Relaxed point defects in SrZnPF (P4/nmm)

Each is one defect in a periodic cell, named by the atoms that it adds and removes. Nearby atoms may have rearranged, and its site needn't be the most stable one. Unless it was free, the lattice is the bulk crystal's, which may come from another functional.

Sr in place of one P atom (F16P15Sr17Zn16, charge +3), loosely relaxed in r2SCAN:
64
Lattice="-8.0257 -8.0257 0 8.0257 -8.0257 0 0 -8.0257 9.0146" pbc="T T T"
Zn 1 -13.026 0.013
Zn -0.965 -11.027 0.034
Zn 2.974 -11.027 0.034
Zn -2.999 -8.989 0.042
Zn 5.006 -8.989 0.044
Zn -4.997 -7.025 0.003
Zn 7.006 -7.025 0.002
Zn -3 -5.061 0.048
Zn 1.01 -5.104 0.045
Zn 5.006 -5.06 0.048
Zn -0.964 -3.024 0.03
Zn 2.972 -3.026 0.03
Zn 1 -1.025 0.013
Zn 1.01 -8.953 0.057
Zn -0.933 -7.025 0.074
Zn 2.93 -7.027 0.058
P -0.992 -13.056 1.458
P 2.997 -13.058 1.455
P -5.027 -9.019 1.453
P -0.975 -9.008 1.464
P 2.988 -9.013 1.467
P 7.034 -9.021 1.456
P -0.972 -5.041 1.462
P 2.984 -5.039 1.464
Sr 1.006 -15.05 2.903
Sr -3.012 -11.038 2.963
Sr 5.016 -11.039 2.964
Sr -3.013 -15.051 3.102
Sr -7.021 -11.048 3.099
Sr 1.005 -11.031 3.101
Sr -3.007 -7.025 3.109
Sr 1.003 -7.026 3.105
F -3.068 -13.023 4.446
F 5.067 -13.019 4.446
F -4.993 -11.09 4.449
F 6.999 -11.097 4.444
F -1.027 -10.98 4.444
F 3.034 -10.986 4.45
F -2.96 -9.058 4.446
F 4.959 -9.053 4.447
F -5.01 -15.052 4.523
F -7.024 -13.04 4.527
F 1.003 -9.037 4.527
F -1.012 -7.026 4.525
F 1 -16.957 4.786
F -0.902 -15.051 4.764
F 2.898 -15.051 4.777
F 1.002 -13.145 4.781
Sr -1.269 -17.326 5.938
Sr 3.271 -17.317 5.948
Sr -5.051 -13.079 5.934
Sr 7.054 -13.08 5.935
Sr -1.268 -12.778 5.936
Sr 3.272 -12.785 5.947
Sr -0.971 -8.997 5.935
Sr 2.976 -8.998 5.935
Sr 0.983 -15.049 6.242
P 1.004 -18.957 7.569
P -7.02 -15.052 7.58
P -2.883 -15.049 7.561
P 4.903 -15.05 7.562
P 1.003 -11.144 7.565
P -3.008 -19.065 7.671
P -3.009 -11.037 7.672

Sr in place of one P atom (F16P15Sr17Zn16, charge -1), relaxed in r2SCAN:
64
Lattice="-8.0257 -8.0257 0 8.0257 -8.0257 0 0 -8.0257 9.0146" pbc="T T T"
Zn 1 -13.122 0.005
Zn 0.999 -1.048 0.015
Zn -0.924 -11.013 0.078
Zn 2.931 -11.016 0.078
Zn -2.979 -8.951 0.088
Zn 4.978 -8.954 0.091
Zn -2.957 -5.086 0.105
Zn 4.958 -5.083 0.104
Zn -0.947 -3.029 0.082
Zn 2.952 -3.03 0.08
P -0.976 -8.988 1.422
P 2.982 -9.003 1.433
P -0.987 -13.053 1.486
P 2.989 -13.054 1.488
P -5.043 -8.982 1.487
P 7.044 -8.978 1.486
P -1.009 -4.945 1.521
P 3.012 -4.944 1.519
Sr 1.008 -15.032 2.868
Sr 1.004 -7.018 2.944
Sr -3.012 -11.016 3.002
Sr 5.026 -11.007 3.004
Sr -3.034 -15.033 3.067
Sr -7.021 -11.047 3.088
Sr 1.007 -11.013 3.075
Sr -2.982 -7.006 3.073
F -3.058 -13.021 4.504
F 5.065 -13.014 4.502
F -5.004 -11.068 4.515
F 7.017 -11.067 4.517
F -1.022 -11 4.499
F 3.036 -10.998 4.503
F -2.976 -9.029 4.497
F 1.001 -9.017 4.502
F 4.985 -9.021 4.504
F -0.981 -7.033 4.489
F 2.988 -7.034 4.486
F 1.001 -5.048 4.494
F 1.006 -16.96 4.723
F -0.96 -15.021 4.721
F 2.972 -15.022 4.713
F 1.007 -13.056 4.676
Sr -5.07 -13.106 5.961
Sr 7.075 -13.103 5.964
Sr -0.965 -8.993 5.963
Sr 2.97 -8.989 5.963
Sr -1.223 -17.291 6.056
Sr 3.231 -17.291 6.054
Sr -1.282 -12.803 6.069
Sr 3.287 -12.802 6.068
Sr 1.011 -14.972 6.15
P 1.005 -19.255 7.564
P -7.025 -15.129 7.579
P -3.078 -15.035 7.575
P 5.077 -15.035 7.575
P 1.003 -11.054 7.568
P -3.008 -19.051 7.699
P -3.009 -11.024 7.699
Zn 1.006 -16.943 8.543
Zn -0.764 -15.112 8.63
Zn 2.771 -15.107 8.646
Zn 0.994 -13.265 8.87
Zn -5.025 -15.049 8.991
Zn 7.024 -15.048 8.988

Sr in place of one P atom (F16P15Sr17Zn16, charge +2, atomic moments summing to 0.4 μB), loosely relaxed in r2SCAN:
64
Lattice="-8.0257 -8.0257 0 8.0257 -8.0257 0 0 -8.0257 9.0146" pbc="T T T"
Zn 1 -13.025 0.022
Zn 1.006 -8.935 0.029
Zn 1.005 -5.113 0.026
Zn 2.973 -3.023 0.05
Zn 1 -1.023 0.024
Zn -0.961 -11.024 0.051
Zn 2.97 -11.024 0.052
Zn -3.003 -8.975 0.055
Zn 5.006 -8.976 0.057
Zn -3.003 -5.073 0.052
Zn 5.004 -5.073 0.055
Zn -0.966 -3.023 0.05
P -0.989 -5.05 1.448
P -0.988 -13.056 1.471
P 2.99 -13.057 1.471
P -5.036 -9.019 1.472
P -0.988 -9.001 1.451
P 2.994 -9.007 1.456
P 7.039 -9.02 1.474
P 2.993 -5.043 1.454
Sr 1.008 -15.051 2.897
Sr -3.009 -11.04 2.978
Sr 5.017 -11.038 2.978
Sr -3.024 -15.052 3.091
Sr -7.022 -11.039 3.11
Sr 1.005 -11.038 3.108
Sr -2.993 -7.026 3.097
Sr 1.003 -7.027 3.071
F -7.024 -13.042 4.519
F -3.068 -13.026 4.459
F 5.073 -13.022 4.458
F -4.992 -11.077 4.471
F 7.001 -11.078 4.47
F -1.025 -11.001 4.469
F 3.033 -11.001 4.47
F -2.953 -9.057 4.459
F 4.958 -9.052 4.46
F 1.002 -9.037 4.52
F -0.998 -7.027 4.519
F 3.002 -7.027 4.515
F 1.003 -16.963 4.778
F -0.927 -15.052 4.759
F 2.932 -15.052 4.756
F 1.003 -13.14 4.776
Sr -5.056 -13.082 5.943
Sr 7.061 -13.081 5.946
Sr -0.965 -8.997 5.946
Sr 2.97 -8.997 5.944
Sr -1.278 -17.296 5.981
Sr 3.283 -17.293 5.981
Sr -1.279 -12.808 5.98
Sr 3.283 -12.81 5.981
Sr 1.002 -15.051 6.225
P 1.004 -18.967 7.571
P -7.024 -15.052 7.592
P -3.01 -15.051 7.561
P 5.012 -15.051 7.562
P 1.003 -11.133 7.573
P -3.007 -19.065 7.68
P -3.01 -11.035 7.679
Zn -0.889 -15.052 8.912
Zn 2.893 -15.052 8.913
Zn -5.008 -15.051 8.998
Zn 7.012 -15.051 8.997

Zn in place of one F atom (F15P16Sr16Zn17, charge +1), loosely relaxed in r2SCAN:
64
Lattice="-8.0257 -8.0257 0 8.0257 -8.0257 0 0 -8.0257 9.0146" pbc="T T T"
Zn 3.016 -11.077 0.036
Zn -5.009 -10.993 0.034
Zn -0.989 -11.004 0.013
Zn -3.012 -8.983 0.048
Zn 1 -9.043 0.002
Zn -1.027 -7.023 0.002
Zn -3.013 -5.058 0.047
Zn 1 -5.003 0.004
Zn -0.987 -3.041 0.012
P -1.033 -13.027 1.416
P 2.999 -9.021 1.416
P 6.993 -9.046 1.417
P 2.999 -5.022 1.415
P 2.996 -13.06 1.474
P -5.031 -9.011 1.474
P -0.998 -9.005 1.458
P -0.999 -5.041 1.459
Sr 0.837 -15.048 2.717
Sr -3.021 -15.048 3.061
Sr -3.001 -11.056 3.053
Sr -7.02 -11.038 3.09
Sr 1.006 -11.033 3.09
Sr 5.024 -11.017 3.053
Sr 0.97 -7.023 3.068
Sr -3.124 -7.023 3.214
F 1.015 -17.078 4.547
F -3.003 -17.032 4.495
F -0.943 -15.048 4.454
F -3.004 -13.064 4.496
F 1.015 -13.017 4.545
F 4.987 -12.999 4.531
F -4.999 -11.13 4.479
F -1.01 -11.036 4.495
F 7.016 -11.035 4.495
F 3.027 -10.941 4.479
F -3.039 -9.073 4.531
F 0.998 -9.017 4.511
F -1.039 -7.023 4.514
F 3 -7.023 4.47
F 0.997 -5.028 4.51
Zn 1.996 -15.052 5.279
Sr -1.015 -17.059 5.918
Sr -5.015 -13.107 5.932
Sr -1.014 -13.037 5.917
Sr 7.033 -13.038 5.926
Sr -0.992 -9.033 5.926
Sr 3.012 -8.964 5.932
Sr 3.145 -17.407 6.104
Sr 3.143 -12.692 6.101
P 0.993 -15.048 7.545
P 4.999 -15.049 7.512
P 1.009 -19.085 7.577
P -2.971 -18.998 7.611
P -7.032 -15.049 7.581
P -3.014 -15.048 7.566
P -2.971 -11.098 7.611
P 1.01 -11.012 7.576
Zn 6.963 -15.05 8.945
Zn 0.996 -21.06 9.009
Zn 5.007 -17.063 9.011
Zn -5.01 -15.049 9.006
Zn 3.028 -15.048 8.965
Zn 5.007 -13.035 9.011
Zn 0.996 -9.038 9.009

Zn in place of one P atom (F16P15Sr16Zn17, charge +1), relaxed in r2SCAN:
64
Lattice="-8.0257 -8.0257 0 8.0257 -8.0257 0 0 -8.0257 9.0146" pbc="T T T"
Zn 1.004 -13.048 0.029
Zn -7.022 -9.022 0.027
Zn 1.092 -9.199 0.141
Zn 1.094 -4.842 0.153
P -0.971 -8.965 1.326
P -0.973 -5.083 1.327
P 3.016 -13.05 1.455
P -0.987 -13.029 1.451
P -5.01 -9.022 1.454
P 3.058 -9.035 1.456
P 7.038 -9.043 1.45
P 3.063 -5.006 1.461
Sr 1.002 -7.022 3.02
Sr -3.01 -15.049 3.068
Sr 1.003 -15.049 3.108
Sr 1.015 -11.085 3.112
Sr -7.011 -10.985 3.113
Sr -2.994 -11.028 3.06
Sr 5.031 -11.041 3.06
Sr -3.003 -7.023 3.068
F -1.015 -15.049 4.519
F -3.032 -13.031 4.475
F 5.048 -13.046 4.476
F 3.024 -11.052 4.491
F -5.001 -11.019 4.491
F -0.998 -11.03 4.492
F 7.027 -11.041 4.492
F -2.978 -9.025 4.476
F 0.989 -9.037 4.461
F 4.993 -9.04 4.476
F -0.99 -7.022 4.476
F 2.984 -7.022 4.461
F 0.989 -5.007 4.463
F 1.005 -17.012 4.601
F 3.011 -15.049 4.559
F 1.006 -13.084 4.601
Sr -1.087 -17.068 5.928
Sr 3.089 -17.08 5.936
Sr 7.036 -13.055 5.92
Sr -5.046 -13.047 5.89
Sr -1.087 -13.029 5.927
Sr 3.09 -13.017 5.936
Sr -0.989 -9.015 5.919
Sr 2.979 -9.023 5.89
P -3.001 -19.066 7.548
P -3.211 -15.051 7.496
P -3.002 -11.032 7.55
P 1.027 -19.026 7.56
P -7.058 -15.047 7.569
P 5.074 -15.049 7.561
P 1.026 -11.074 7.561
Zn 0.912 -15.042 7.734
Zn -1.211 -15.048 8.752
Zn 3.039 -15.044 8.889
Zn -2.99 -21.073 9.012
Zn -1.01 -19.072 8.989
Zn 3.052 -19.095 9.013
Zn -4.973 -19.028 9.01
Zn -3.052 -17.046 8.971
Zn 5.035 -17.049 9.013
Zn -5.086 -15.049 8.997
Zn 7.03 -15.049 9.003
Zn -3.053 -13.055 8.97
Zn -1.011 -11.027 8.99

Zn in place of one P atom (F16P15Sr16Zn17, charge +3), relaxed in r2SCAN:
64
Lattice="-8.0257 -8.0257 0 8.0257 -8.0257 0 0 -8.0257 9.0146" pbc="T T T"
Zn -0.991 -15.05 0.006
Zn 1 -13.07 0.045
Zn -7.025 -9.009 0.037
Zn -5.031 -7.024 0.01
Zn 1.002 -9.275 0.093
Zn -1.276 -7.026 0.143
Zn 3.293 -7.029 0.148
Zn 1.001 -4.779 0.091
P -1.017 -13.039 1.441
P 3.018 -13.04 1.441
P -5.008 -9.036 1.437
P -0.976 -9.014 1.388
P 2.98 -9.02 1.387
P 7.01 -9.037 1.438
P -0.974 -5.038 1.388
P 2.977 -5.036 1.386
Sr -2.965 -15.052 3.126
Sr 1.002 -15.051 3.117
Sr 1.004 -11.07 3.116
Sr -7.022 -11.008 3.115
Sr -3.012 -11.04 3.059
Sr 5.014 -11.037 3.06
Sr -3.055 -7.025 3.128
Sr 1.001 -7.025 3.085
F -3.024 -13.037 4.475
F 5.026 -13.032 4.471
F -5.006 -11.059 4.475
F 7.012 -11.057 4.473
F -1.013 -11.019 4.473
F 3.02 -11.018 4.477
F -2.999 -9.044 4.47
F 1.002 -9.034 4.485
F 5.001 -9.039 4.476
F -1.015 -7.025 4.48
F 3.018 -7.025 4.475
F 1.002 -5.016 4.485
F 1.002 -17.037 4.578
F -0.972 -15.052 4.588
F 2.977 -15.052 4.588
F 1.002 -13.066 4.579
Sr -1.066 -17.127 5.899
Sr 3.071 -17.125 5.897
Sr -5.027 -13.063 5.898
Sr 7.03 -13.061 5.896
Sr -1.066 -12.976 5.898
Sr 3.071 -12.979 5.898
Sr -0.995 -9.015 5.897
Sr 2.998 -9.013 5.898
P -3.009 -19.065 7.53
P 1.004 -19.065 7.539
P -2.977 -15.051 7.534
P 4.985 -15.051 7.531
P -3.007 -11.042 7.53
P 1.003 -11.042 7.536
P -7.022 -15.05 7.571
Zn 1.009 -15.049 7.93
Zn -2.969 -21.044 8.973
Zn -1.028 -19.105 8.962
Zn 3.036 -19.106 8.958
Zn -4.991 -19.024 8.957
Zn -3.053 -17.081 8.972
Zn 5.059 -17.085 8.967
Zn -3.053 -13.022 8.977
Zn -1.027 -10.998 8.96

Zn in place of one P atom (F16P15Sr16Zn17, charge -3), relaxed in r2SCAN:
64
Lattice="-8.0257 -8.0257 0 8.0257 -8.0257 0 0 -8.0257 9.0146" pbc="T T T"
Zn 1.001 -13.069 0.007
Zn -0.981 -11.019 0.026
Zn 2.989 -11.023 0.025
Zn -7.024 -9.009 0.013
Zn -2.984 -5.035 0.05
Zn 4.985 -5.035 0.048
Zn -0.98 -3.031 0.029
Zn 2.989 -3.026 0.026
Zn -2.979 -9.013 0.051
Zn 4.983 -9.015 0.052
P -0.995 -13.061 1.459
P 2.995 -13.061 1.459
P -1.056 -9.104 1.537
P 3.054 -9.104 1.53
P -5.028 -9.015 1.461
P 7.03 -9.016 1.461
P -1.059 -4.95 1.534
P 3.056 -4.949 1.527
Sr 1.004 -7.025 2.94
Sr -3.051 -15.052 3.032
Sr -7.022 -11.08 3.036
Sr 1.005 -10.998 3.035
Sr -2.967 -7.026 3.033
Sr 1.006 -15.051 3.135
Sr -3.009 -11.04 3.115
Sr 5.017 -11.037 3.114
F 1.003 -17.122 4.433
F -1.066 -15.051 4.431
F 3.077 -15.052 4.435
F 1.004 -12.98 4.433
F -0.993 -19.071 4.541
F -3.018 -17.043 4.537
F -3.018 -13.06 4.537
F 5.02 -13.058 4.54
F -5.028 -11.045 4.541
F -0.992 -11.032 4.542
F 2.998 -11.033 4.541
F -3.005 -9.019 4.541
F 1.001 -9.007 4.497
F -0.979 -7.025 4.493
F 2.987 -7.025 4.49
F 1 -5.044 4.498
Sr -0.976 -17.034 5.949
Sr -0.976 -13.069 5.95
Sr 2.982 -17.034 5.952
Sr -5.026 -13.057 5.956
Sr 2.981 -13.069 5.953
Sr 7.028 -13.055 5.957
Sr -0.996 -9.021 5.957
Sr 3 -9.02 5.956
Zn 1.003 -15.054 7.304
P -7.02 -15.053 7.549
P -3.009 -19.061 7.591
P 1.004 -19.139 7.588
P -3.056 -15.05 7.605
P 5.066 -15.052 7.604
P -3.008 -11.039 7.591
P 1.003 -10.963 7.59
Zn 0.997 -16.919 8.898
Zn -0.852 -15.053 8.855
Zn 2.861 -15.059 8.852
Zn 1.003 -13.187 8.895
Zn -5.032 -15.052 8.998
Zn 7.042 -15.052 8.996
